Relaxed structures from a DFT study of interstitial O near the interface of amorphous HfO2 on amorphous InGaZn4O7

They can include metastable forms and reference structures, such as a clean host or a free molecule. Learned potentials proposed many of the starting structures, and made any amorphous part.

A periodic cell (Ga22Hf80In22O315Zn88, charge -1, net moment 1 μB), relaxed in HSE06:
527
Lattice="11 11 0 -11 11 0 0 0 26.5684" pbc="T T T"
O -6.608 8.585 0.122
O 4.389 8.594 0.096
O -0.051 7.103 0.549
O -0.052 18.108 0.55
O 2.937 6.464 0.633
O 2.94 17.461 0.641
In 1.522 2.507 0.807
In 1.471 13.513 0.833
O -4.234 8.941 0.923
O 6.758 8.946 0.916
O -1.29 9.481 0.901
O -1.288 20.491 0.888
Zn 0.14 10.786 1.042
Zn 0.157 21.785 1.035
Zn -3.657 7.078 1.108
Zn -3.66 18.087 1.099
O -4.842 5.528 1.318
O -4.831 16.53 1.316
O 1.296 4.458 1.416
Zn -8.144 8.354 1.43
Zn 2.857 8.357 1.411
O 1.867 9.963 1.408
Zn -5.083 12.761 1.418
Zn 5.905 12.767 1.409
O -9.146 9.95 1.482
O -5.826 10.947 1.524
O 5.16 10.957 1.493
O 1.282 15.468 1.456
In -3.023 10.479 1.586
In 7.97 10.486 1.566
Zn 4.423 6.032 1.949
O -0.114 1.586 1.988
O -0.129 12.575 2.018
Zn 4.415 17.026 1.97
Zn -7.674 11.04 2.147
Zn 3.316 11.061 2.121
Zn -0.84 7.904 2.182
Zn -0.83 18.916 2.182
O -3.167 12.404 2.294
O 7.832 12.415 2.263
O -8.348 12.853 2.429
Zn -5.468 9.121 2.517
Zn 5.512 9.139 2.498
O 2.628 12.863 2.452
O -5.558 14.185 2.604
O 5.413 14.192 2.593
Ga -1.686 2.348 2.733
O -2.11 4.106 2.675
Zn -4.089 4.348 2.702
O -2.093 15.104 2.68
Zn -4.072 15.357 2.694
O -2.575 7.224 2.784
Ga -1.692 13.342 2.766
O -2.568 18.225 2.776
O -6.789 7.796 2.879
O 4.2 7.799 2.86
Zn 1.487 5.157 3.161
Zn 1.479 16.164 3.199
O 3.47 5.383 3.554
O 0.12 6.485 3.643
O -3.96 9.934 3.583
O 7.032 9.943 3.568
O 3.46 16.401 3.602
Zn 0.997 1.816 3.68
Zn 0.991 12.839 3.705
In -7.248 14.192 3.707
In 3.741 14.196 3.724
O 0.118 17.495 3.665
O -0.742 9.157 3.926
O -0.752 20.156 3.927
O -7.029 10.57 4.012
O 3.973 10.587 3.984
In -1.965 5.688 4.114
In -1.951 16.687 4.115
O 1.73 3.498 4.376
Zn 8.196 8.648 4.4
Zn -5.232 11.196 4.413
Zn 5.767 11.206 4.41
O 1.731 14.518 4.422
O -1.045 1.864 4.472
Zn -2.78 8.675 4.45
O -1.036 12.867 4.505
O -3.916 4.867 4.622
Ga 3.576 7.003 4.596
O 2.179 8.367 4.569
O -3.895 15.862 4.616
Ga 3.6 18.024 4.618
O 2.178 19.345 4.591
Zn -0.856 10.931 4.74
Zn 10.116 10.935 4.715
Ga 0.406 7.93 4.76
Ga 0.395 18.942 4.782
O -5.985 13.055 5.034
O 5.01 13.068 5.046
O -9.733 11.291 5.077
O 1.275 11.312 5.09
Ga -8.271 10.021 5.175
Ga 2.734 10.037 5.153
Zn -4.619 14.337 5.472
Zn 6.36 14.358 5.504
O -2.722 7.18 5.668
O -5.959 7.381 5.706
O 5.035 7.373 5.671
O -2.725 18.186 5.659
Zn 1.019 4.654 5.831
O -0.973 4.941 5.841
Zn 1.048 15.685 5.894
O -0.959 15.954 5.854
Zn -1.447 3.038 6.073
Zn -4.484 6.14 6.08
O 2.367 6.06 6.069
O -2.104 10.389 6.116
O 8.879 10.432 6.113
Zn -1.434 14.053 6.099
Zn -4.487 17.136 6.054
O 2.384 17.088 6.222
O -5.002 10.829 6.404
O 5.989 10.836 6.398
Ga 1.188 1.329 6.632
O 0.095 7.921 6.569
Ga 1.188 12.362 6.639
O 0.078 18.937 6.588
O -3.229 13.403 6.724
O 7.762 13.414 6.742
Zn -5.691 8.947 6.836
Zn 5.301 8.948 6.789
Zn -6.32 12.313 6.776
Zn 4.676 12.318 6.787
O -5.65 15.479 6.846
O 0.459 2.975 6.879
O -7.73 9.488 6.896
O 3.282 9.533 6.873
Ga -3.32 11.492 6.938
O 0.475 14.01 6.918
O 5.354 15.505 6.895
Ga 7.659 11.504 6.96
Zn 3.689 5.31 7.33
In -1.55 6.569 7.317
In -1.548 17.561 7.31
Zn -0.845 20.573 7.345
Zn -0.79 9.571 7.387
O -8.145 12.109 7.379
O 2.849 12.151 7.402
Zn 1.957 7.698 7.488
Zn 3.714 16.333 7.469
Zn 2.013 18.691 7.55
O 0.108 0.292 7.703
O 0.079 11.341 7.692
O -3.389 5.55 7.987
O -3.396 16.549 7.961
O 6.197 8.344 8.446
O -4.725 8.352 8.438
In -4.457 14.694 8.424
In 6.577 14.69 8.443
Ga -8.322 10.47 8.494
Ga 2.667 10.5 8.481
O -5.766 13.03 8.518
O 5.238 13.051 8.516
O 3.412 6.855 8.555
Zn 0.617 3.885 8.667
O -0.349 5.559 8.701
O -1.611 8.396 8.746
O -3.306 11.266 8.749
Zn 0.64 14.902 8.715
O -0.322 16.588 8.714
O -1.673 19.411 8.727
O 2.578 4.145 8.835
O 1.43 9.157 8.807
O 7.665 11.255 8.769
O 3.503 17.902 8.769
O 2.599 15.173 8.926
O 1.463 20.112 8.868
Zn -7.68 13.384 9.204
Zn 3.317 13.381 9.229
Ga 0.258 0.942 9.429
Ga 0.25 11.947 9.431
Zn 4.464 8.312 9.493
In -4.262 6.517 9.611
O -6.807 10.274 9.643
O 4.187 10.28 9.616
Zn -5.234 11.518 9.598
Zn 5.739 11.554 9.627
In -4.252 17.502 9.594
Zn -6.432 8.336 9.7
O -0.313 2.608 9.796
In -3.271 9.363 9.826
O -8.94 11.823 9.808
O 2.046 11.817 9.833
O -0.332 13.612 9.806
In 7.672 9.367 9.863
O -5.672 15.967 10.003
O 5.364 15.953 10.062
In -0.134 19.955 10.227
In 3.235 5.594 10.285
In -0.038 8.974 10.311
Ga -0.714 5.95 10.434
O -0.878 10.906 10.377
O 10.114 10.92 10.373
Zn -2.737 12.409 10.414
O 7.372 14.137 10.414
O -3.647 14.173 10.393
In 3.307 16.58 10.424
Zn 8.263 12.356 10.462
Ga -0.694 16.944 10.453
O -2.53 17.112 10.847
O -2.556 6.123 10.856
O -4.75 8.071 10.947
O 0.566 7.131 10.973
O 6.39 7.991 10.985
O 0.539 18.174 11.015
O 3.74 7.485 11.143
O -4.05 11.035 11.102
O 6.893 11.019 11.129
O 4.081 13.121 11.053
O -6.954 13.191 11.058
Zn -5.45 14.449 11.365
Zn 5.572 14.382 11.369
O -1.993 8.888 11.493
O -1.975 19.914 11.5
Zn -2.547 4.29 11.629
O -7.256 7.372 11.566
In 3.377 10.967 11.564
In -7.661 11.107 11.561
Zn -2.53 15.287 11.613
O -0.537 4.587 11.692
O -0.495 15.582 11.698
Zn -0.223 2.65 11.752
Zn -0.219 13.642 11.766
O 1.61 9.855 11.95
O -9.396 9.973 11.98
O 2.444 4.825 12.09
Zn 2.114 7.961 12.135
Zn 2.024 19.103 12.079
Zn -1.58 10.669 12.228
O 2.457 15.727 12.153
Zn 9.527 10.647 12.272
O 9.117 12.613 12.31
O -1.916 12.657 12.287
Zn 2.76 2.857 12.403
Ga 5.128 7.919 12.44
Zn 2.774 13.7 12.404
Zn -2.753 7.418 12.491
Zn -2.754 18.434 12.482
Ga -5.831 8.061 12.593
O -6.255 9.871 12.62
O 4.758 9.725 12.681
O 1.06 1.959 12.971
Zn 0.616 5.465 13.03
Zn 6.425 10.76 12.997
Zn -4.584 10.861 12.951
O 1.051 12.879 12.967
Zn 0.628 16.489 13.052
O 5.185 15.003 13.207
O -5.806 15.052 13.208
O -4.49 7.03 13.407
O 6.532 7.128 13.474
O 3.791 11.97 13.453
O -7.291 12.055 13.494
O -2.794 15.148 13.535
O -2.788 4.109 13.555
O 1.263 7.184 13.692
O 3.84 7.171 13.657
Zn -9.896 10.94 13.723
Zn 1.047 10.874 13.684
O 1.466 18.181 13.683
Zn 3.553 5.2 13.812
O 6.594 12.615 13.836
O -4.444 12.662 13.823
Zn 3.524 15.98 13.806
O -1.45 17.69 13.834
O -1.555 6.699 13.888
O -0.816 10.032 13.877
Ga -2.723 13.325 13.865
Ga 8.312 13.282 13.879
Zn -4.474 16.188 13.942
O -0.734 21.014 13.933
Zn -4.468 5.11 13.963
Zn -0.335 8.153 14.281
O -3.831 9.609 14.277
Zn -0.249 19.126 14.292
O 2.961 3.331 14.402
O 7.279 9.635 14.359
O 2.966 14.159 14.428
O -0.052 4.316 14.629
O -6.479 8.168 14.601
Zn 4.077 10.336 14.639
Zn -6.903 10.352 14.593
O -0.028 15.301 14.604
Hf 4.858 13.239 14.704
Hf -6.185 13.317 14.692
O -8.753 9.769 14.904
O 2.202 9.776 14.891
Hf 1.158 2.749 15.001
Hf 1.127 13.694 14.997
O 4.606 8.429 15.196
O -1.685 12.563 15.175
O 9.358 12.573 15.214
Hf -1.713 5.292 15.328
Hf 2.553 7.721 15.317
Hf -1.701 16.278 15.298
Hf -2.262 10.364 15.377
Hf 2.601 18.737 15.357
Hf -4.479 7.862 15.5
Hf 8.853 10.354 15.458
O 3.07 16.766 15.504
O -3.738 5.914 15.616
Hf 6.666 7.9 15.559
O -9.979 11.891 15.591
O 0.959 11.866 15.6
O -3.691 16.927 15.608
O 2.874 5.784 15.719
O -6.219 11.739 16.022
O 4.822 11.713 16.047
O 0.611 8.003 16.093
O -2.542 8.377 16.109
O -5.946 14.822 16.093
O 5.081 14.795 16.06
O 0.67 18.932 16.082
O -2.404 19.36 16.143
O -2.809 3.799 16.237
O -2.807 14.784 16.206
O -0.775 10.033 16.635
O -3.459 11.494 16.557
O 7.619 11.479 16.62
O -0.663 21.007 16.744
O 1.836 3.288 16.845
O 1.826 14.309 16.817
Hf 1.305 10.25 16.851
Hf -9.621 10.275 16.862
O 5.435 6.548 17.041
O -5.61 6.583 17.011
O -5.152 9.125 16.965
O -1.182 6.049 17.123
O -8.045 8.743 17.129
O 6.042 9.104 17.115
O -1.171 17.005 17.079
O 2.852 8.723 17.196
Hf -2.255 13.108 17.211
Hf 8.764 13.131 17.236
Hf 3.364 15.636 17.192
Hf 3.351 4.652 17.272
Hf -4.406 4.729 17.374
Hf -0.912 8.055 17.432
Hf -4.401 15.751 17.364
Hf -0.766 18.968 17.516
Hf -5.153 11.087 17.66
Hf 5.888 11.077 17.694
O -0.746 14.506 18.044
O -0.739 3.536 18.069
Hf 4.49 7.938 18.123
O -9.055 11.694 18.102
O 1.926 11.677 18.076
Hf -6.511 7.935 18.172
O -0.864 1.052 18.345
O -0.867 12.04 18.311
O 7.241 13.847 18.331
O -3.738 13.867 18.324
O 2.986 17.241 18.385
Hf 0.906 2.299 18.523
O 3.057 6.255 18.536
Hf 0.896 13.277 18.513
O 4.887 15.264 18.522
O 0.321 9.364 18.63
O -6.062 15.287 18.563
O 0.592 20.218 18.625
O -3.316 5.814 18.748
O -3.288 16.855 18.745
O -2.25 8.647 18.92
O 4.675 9.903 18.923
O -6.278 9.893 18.964
O -3.527 11.259 19.022
O -2.133 19.644 18.955
O 7.447 11.248 19.087
O 2.337 3.814 19.217
Hf -1.431 5.129 19.197
O -5.89 12.498 19.218
O 5.094 12.492 19.234
O 2.314 14.801 19.202
Hf -1.414 16.104 19.17
O 0.198 17.666 19.215
O 0.3 6.814 19.356
Hf -1.659 10.597 19.563
Hf 9.306 10.618 19.594
O -5.376 7.429 19.842
O 5.608 7.454 19.828
Hf -6.782 14.249 20.119
Hf 4.172 14.213 20.102
Hf 1.81 16.66 20.101
Hf 1.834 5.665 20.171
Hf -3.343 7.676 20.296
Hf -3.782 12.984 20.299
Hf 7.181 12.99 20.338
Hf -3.332 18.653 20.252
O -2.36 3.635 20.377
Hf 1.039 8.753 20.375
O -2.345 14.612 20.381
O 0.618 2.016 20.523
O 0.623 12.973 20.516
Hf 1.136 19.866 20.458
O 2.385 10.279 20.598
O -8.58 10.379 20.635
Hf 4.345 10.947 20.553
Hf -6.615 10.992 20.567
O 2.707 18.554 20.697
O -0.082 4.661 20.76
O -2.027 12.104 20.848
O -0.066 15.641 20.757
O -2.032 6.39 20.947
O 2.645 7.538 20.862
O 8.956 12.131 20.872
O -0.145 10.311 21.047
O -2.04 17.373 20.952
O -0.15 21.361 21.028
O -5.076 14.399 21.133
O 5.876 14.413 21.122
O 3.32 12.64 21.179
O -7.637 12.695 21.184
O 3.533 15.951 21.209
O 3.547 4.926 21.283
O -2.661 9.498 21.292
O 8.336 9.514 21.29
O -4.829 11.519 21.448
O 6.136 11.514 21.451
Hf -1.008 2.749 21.567
Hf -0.995 13.721 21.573
Hf 4.706 7.346 21.681
Hf -6.31 7.375 21.682
Hf 1.57 11.7 21.848
O -6.272 9.435 21.883
O 4.734 9.414 21.869
Hf -9.402 11.809 21.877
O -0.048 18.947 22.043
O -0.043 7.934 22.057
O 6.728 7.949 22.139
O -4.29 7.962 22.168
O 1.384 16.894 22.328
O 1.375 5.826 22.383
Hf -0.809 5.891 22.5
Hf -0.802 16.869 22.47
O -5.267 5.875 22.645
O 5.775 5.863 22.65
Hf -4.384 10.015 22.702
Hf 6.624 10.001 22.676
O -3.133 13.52 22.7
O 7.824 13.53 22.674
O 1.654 3.074 22.891
Hf -1.088 9.836 22.866
O -0.173 12.126 22.949
O 1.713 14.19 22.94
Hf -1.083 20.854 22.856
O -0.169 1.111 22.981
O -9.469 9.69 22.984
O 1.534 9.71 23.027
Hf -4.46 15.042 22.996
Hf 6.512 15.059 22.985
Hf 2.916 15.625 23.144
O -0.734 3.92 23.217
Hf 2.865 4.516 23.181
O -0.704 14.915 23.209
O 3.624 7.316 23.397
Hf 1.595 7.668 23.399
O 3.568 18.284 23.368
Hf 1.53 18.667 23.448
O -2.741 5.472 23.454
O -2.718 16.458 23.47
O -2.707 10.85 23.567
O 8.291 10.868 23.554
O -6.394 14.44 23.631
O 4.599 14.463 23.633
O -2.14 8.226 23.773
O -8.516 11.886 23.755
O 2.358 11.946 23.79
O -2.143 19.25 23.778
Hf -3.894 7.07 24.106
Hf -3.882 18.066 24.088
O 5.72 11.598 24.244
O -5.268 11.585 24.253
Hf 0.449 2.451 24.517
O -0.015 6.723 24.474
O -4.922 8.887 24.5
O 6.098 8.892 24.48
Hf 0.522 13.443 24.491
O -0.038 17.713 24.485
Hf 7.722 12.475 24.636
Hf -3.232 12.475 24.652
O 2.471 5.641 24.836
O -0.266 9.703 24.794
O 2.443 16.668 24.844
O -0.231 20.683 24.774
Zn -1.909 4.133 24.911
Hf -6.912 12.827 24.86
Hf 4.047 12.852 24.852
Zn -1.871 15.114 24.9
Hf -9.16 10.408 24.98
Hf 1.817 10.396 25.02
O -3.837 14.534 24.989
O 7.151 14.554 24.974
O -1.501 2.088 25.144
O -1.46 13.079 25.129
O 2.123 8.371 25.248
O -5.406 6.104 25.253
O 5.613 6.102 25.256
O 2.151 19.404 25.257
O 2.365 2.909 25.49
Hf -7.103 7.137 25.464
Hf 3.912 7.126 25.46
Hf -1.137 8.083 25.641
O 2.383 13.904 25.566
Hf -1.15 19.092 25.645
O -0.047 4.118 25.721
O 3.658 10.999 25.75
O -0.021 15.093 25.736
O -7.34 11.001 25.799
O -2.808 6.997 25.911
O -2.809 18 25.908
O 0.831 0.883 26.027
Hf 5.557 10.161 26.045
Hf -5.439 10.153 26.078
O 0.82 11.883 26.053
O -3.721 11.365 26.325
O 7.278 11.357 26.303
Zn -5.105 15.38 26.27
Zn 5.88 15.38 26.269
Hf 1.083 5.647 26.366
O -5.938 13.598 26.406
O 5.076 13.587 26.381
Hf 1.077 16.633 26.39
